Relaxed structures: Fm-3m Au(111) on P-62m SrAs(10-10)

14 cells of Au(111) on 2 of SrAs(10-10), with [2-1-1] along [1-213]; the film is strained by +3.1% and −2.4% in the plane and −0.6% along its normal. The learned potential PET-MAD placed the film on the substrate, for up to three pairs of terminations. DFT then relaxed up to 6 Å on each side of the interface, with the rest of the substrate held and the rest of the film rigid, and the same atoms of each slab alone.

The interface (As48Au70Sr48), relaxed in r2SCAN+rVV10:
166
Lattice="6.2422 8.2628 0 -6.2422 8.2628 0 0 0 51.84" pbc="T T F"
Sr -3.121 10.593 6.799
Sr 3.122 10.593 6.799
As -4.996 8.291 6.891
As -1.254 8.29 6.886
As 1.247 8.291 6.891
As 4.988 8.29 6.886
Sr 0.001 5.605 7.027
Sr 0.001 13.867 7.027
As -1.864 4.144 9.082
As 1.867 4.143 9.085
As -1.864 12.407 9.082
As 1.867 12.405 9.085
Sr -0.003 1.588 9.239
Sr -3.122 7.087 9.179
Sr 3.121 7.087 9.179
Sr -0.003 9.851 9.239
Sr 0 5.413 11.392
Sr 0 13.676 11.392
As -4.966 8.263 11.556
As -1.277 8.263 11.556
As 1.277 8.263 11.556
As 4.966 8.263 11.556
Sr -3.121 10.927 11.712
Sr 3.121 10.927 11.712
Sr -3.121 6.796 13.787
Sr 3.121 6.796 13.787
As -1.277 4.131 13.942
As 1.277 4.131 13.942
As -1.277 12.394 13.942
As 1.277 12.394 13.942
Sr 0 1.282 14.107
Sr 0 9.545 14.107
Sr 0 5.699 16.327
As -4.367 8.263 16.327
As -1.875 8.263 16.327
As 1.875 8.263 16.327
As 4.367 8.263 16.327
Sr -3.121 11.196 16.327
Sr 3.121 11.196 16.327
Sr 0 13.962 16.327
Sr 0 1.282 18.548
Sr 0 9.545 18.548
As -1.277 4.131 18.712
As 1.277 4.131 18.712
As -1.277 12.394 18.712
As 1.277 12.394 18.712
Sr -3.121 6.796 18.868
Sr 3.121 6.796 18.868
Sr -3.121 10.927 20.942
Sr 3.121 10.927 20.942
As -4.966 8.263 21.098
As -1.277 8.263 21.098
As 1.277 8.263 21.098
As 4.966 8.263 21.098
Sr 0 5.413 21.262
Sr 0 13.676 21.262
Sr 0 1.567 23.483
As -1.875 4.131 23.483
As 1.875 4.131 23.483
Sr -3.121 7.065 23.483
Sr 3.121 7.065 23.483
Sr 0 9.83 23.483
As -1.875 12.394 23.483
As 1.875 12.394 23.483
Sr 0 5.413 25.703
Sr 0 13.676 25.703
As -4.966 8.263 25.868
As -1.277 8.263 25.868
As 1.277 8.263 25.868
As 4.966 8.263 25.868
Sr -3.121 10.927 26.023
Sr 3.121 10.927 26.023
Sr -3.121 6.796 28.098
Sr 3.121 6.796 28.098
As -1.277 4.131 28.253
As 1.277 4.131 28.253
As -1.277 12.394 28.253
As 1.277 12.394 28.253
Sr 0 1.282 28.418
Sr 0 9.545 28.418
Sr -0.005 5.721 30.591
As -4.367 8.264 30.61
As -1.863 8.265 30.624
As 1.864 8.281 30.591
As 4.362 8.278 30.604
Sr -0.001 13.99 30.609
Sr -3.114 11.155 30.66
Sr 3.124 11.184 30.658
Sr -0.033 1.194 32.891
As 1.239 4.03 32.859
Sr 0.041 9.548 32.863
As 1.312 12.414 32.944
Sr -3.117 6.714 33.024
Sr 3.07 6.698 32.986
As -1.217 4.139 33.169
As -1.198 12.415 33.154
Au -1.657 2.644 35.348
Au -2.77 10.084 35.341
Au 1.524 3.849 35.386
Au -1.081 5.533 35.379
Au 2.219 12.63 35.375
Au 0.385 14.769 35.355
Au 4.399 8.103 35.476
Au 2.024 9.531 35.452
Au -0.267 11.236 35.545
Au -2.109 13.416 35.484
Au 1.662 6.714 35.642
Au -0.597 8.314 35.573
Au -5.414 9.277 35.709
Au -3.271 7.383 35.842
Au -2.098 4.221 37.786
Au 1.526 11.257 37.846
Au -3.33 11.925 37.827
Au 0.173 2.569 37.884
Au 0.639 5.348 37.878
Au -4.331 5.896 37.909
Au 3.37 6.575 37.905
Au 3.799 9.596 37.884
Au -1.147 10.106 37.935
Au -0.669 13.054 37.896
Au -1.557 7.081 37.986
Au 1.113 8.352 37.981
Au -3.799 9.05 38.029
Au -0.242 16.036 37.959
Au -0.816 1.124 40.261
Au -0.37 4.075 40.261
Au 2.305 5.255 40.261
Au -2.6 5.846 40.261
Au 0.076 7.026 40.261
Au -4.829 7.616 40.261
Au 2.751 8.206 40.261
Au -2.154 8.797 40.261
Au 0.521 9.977 40.261
Au -4.383 10.567 40.261
Au 3.197 11.157 40.261
Au -1.708 11.748 40.261
Au 0.967 12.928 40.261
Au -1.262 14.699 40.261
Au -1.398 2.711 42.616
Au 1.278 3.891 42.616
Au -0.952 5.662 42.616
Au 1.724 6.842 42.616
Au -3.181 7.433 42.616
Au 4.399 8.023 42.616
Au -0.506 8.613 42.616
Au -5.41 9.203 42.616
Au 2.169 9.793 42.616
Au -2.735 10.384 42.616
Au -0.06 11.564 42.616
Au 2.615 12.744 42.616
Au -2.289 13.335 42.616
Au 0.386 14.515 42.616
Au 0.253 2.52 45.027
Au -1.977 4.291 45.027
Au 0.699 5.471 45.027
Au -4.206 6.062 45.027
Au 3.374 6.652 45.027
Au -1.531 7.242 45.027
Au 1.144 8.422 45.027
Au -3.76 9.013 45.027
Au 3.82 9.603 45.027
Au -1.085 10.193 45.027
Au 1.59 11.373 45.027
Au -3.314 11.964 45.027
Au -0.639 13.144 45.027
Au -0.193 16.095 45.027

The strained slab of Fm-3m Au(111) alone (Au70), relaxed in r2SCAN+rVV10:
70
Lattice="6.2422 8.2628 0 -6.2422 8.2628 0 0 0 23.04" pbc="T T F"
Au -1.459 2.616 6.808
Au 1.214 3.798 6.809
Au -1.013 5.57 6.809
Au 1.663 6.75 6.808
Au -3.243 7.339 6.808
Au 4.338 7.929 6.807
Au -0.567 8.52 6.809
Au -5.473 9.108 6.808
Au 2.108 9.7 6.808
Au -2.799 10.291 6.809
Au -0.122 11.47 6.808
Au 2.554 12.651 6.809
Au -2.352 13.24 6.808
Au 0.324 14.42 6.808
Au 0.213 2.438 9.189
Au -2.015 4.209 9.189
Au 0.659 5.392 9.189
Au -4.245 5.98 9.189
Au 3.334 6.571 9.189
Au -1.571 7.162 9.189
Au 1.105 8.342 9.189
Au -3.8 8.932 9.189
Au 3.78 9.521 9.189
Au -1.125 10.113 9.189
Au 1.551 11.293 9.189
Au -3.355 11.884 9.189
Au -0.679 13.064 9.189
Au -0.233 16.013 9.189
Au -0.785 1.089 11.526
Au -0.339 4.04 11.526
Au 2.336 5.22 11.526
Au -2.569 5.81 11.526
Au 0.107 6.991 11.526
Au -4.798 7.581 11.526
Au 2.782 8.171 11.526
Au -2.123 8.761 11.526
Au 0.552 9.942 11.526
Au -4.352 10.532 11.526
Au 3.228 11.122 11.526
Au -1.677 11.712 11.526
Au 0.998 12.893 11.526
Au -1.231 14.663 11.526
Au -1.367 2.676 13.881
Au 1.309 3.856 13.881
Au -0.921 5.627 13.881
Au 1.755 6.807 13.881
Au -3.15 7.397 13.881
Au 4.43 7.987 13.881
Au -0.475 8.578 13.881
Au -5.379 9.168 13.881
Au 2.2 9.758 13.881
Au -2.704 10.348 13.881
Au -0.029 11.529 13.881
Au 2.646 12.709 13.881
Au -2.258 13.299 13.881
Au 0.417 14.48 13.881
Au 0.284 2.485 16.291
Au -1.946 4.256 16.291
Au 0.729 5.436 16.291
Au -4.175 6.026 16.291
Au 3.405 6.617 16.291
Au -1.5 7.207 16.291
Au 1.175 8.387 16.291
Au -3.729 8.977 16.291
Au 3.851 9.568 16.291
Au -1.054 10.158 16.291
Au 1.621 11.338 16.291
Au -3.283 11.928 16.291
Au -0.608 13.109 16.291
Au -0.162 16.06 16.291
